Relaxed structures: Pm-3m LaZn(110) on F-43m GaP(110)

1 cell of LaZn(110) on 1 of GaP(110), with [001] along [1-10]; the film is strained by +2.9% and +2.9% in the plane and −2.5% along its normal. The learned potential PET-MAD placed the film on the substrate, for up to three pairs of terminations. DFT then relaxed up to 6 Å on each side of the interface, with the rest of the substrate held and the rest of the film rigid, and the same atoms of each slab alone.

The interface (10 Ga, 5 La, 10 P and 5 Zn atoms), relaxed in r2SCAN+rVV10:
30
Lattice="3.8427 0 0 0 5.4344 0 0 0 43.2" pbc="T T F"
P 3.837 1.202 6.828
Ga 1.916 2.338 7.428
Ga 3.842 0.001 8.878
P 1.919 4.078 8.963
P 3.842 1.336 10.855
Ga 1.922 2.704 10.892
Ga 0 0 12.791
P 1.921 4.076 12.791
P 0 1.359 14.712
Ga 1.921 2.717 14.712
Ga 0 0 16.634
P 1.921 4.076 16.634
P 0 1.359 18.555
Ga 1.921 2.717 18.555
P 1.921 4.076 20.468
Ga 3.842 5.43 20.485
P 3.841 1.353 22.42
Ga 1.92 2.713 22.374
P 1.917 4.034 24.325
Ga 3.84 0.147 24.461
La 3.836 2.854 26.281
Zn 1.923 0.217 26.448
La 0.009 0.478 28.919
Zn 1.924 3.24 28.864
Zn 1.925 0.338 31.458
La 0.004 3.055 31.458
La 0.009 0.338 33.968
Zn 1.928 3.057 34.072
Zn 1.929 0.324 36.471
La 0.002 3.044 36.513

The strained slab of Pm-3m LaZn(110) alone (5 La and 5 Zn atoms), relaxed in r2SCAN+rVV10:
10
Lattice="3.8427 0 0 0 5.4344 0 0 0 24" pbc="T T F"
Zn 1.921 0.2 6.944
La 0 2.917 6.95
La 0 0.203 9.423
Zn 1.921 2.921 9.381
Zn 1.92 0.204 11.998
La 3.842 2.921 11.998
La 0.004 0.203 14.508
Zn 1.923 2.922 14.612
Zn 1.924 0.189 17.011
La 3.839 2.909 17.053
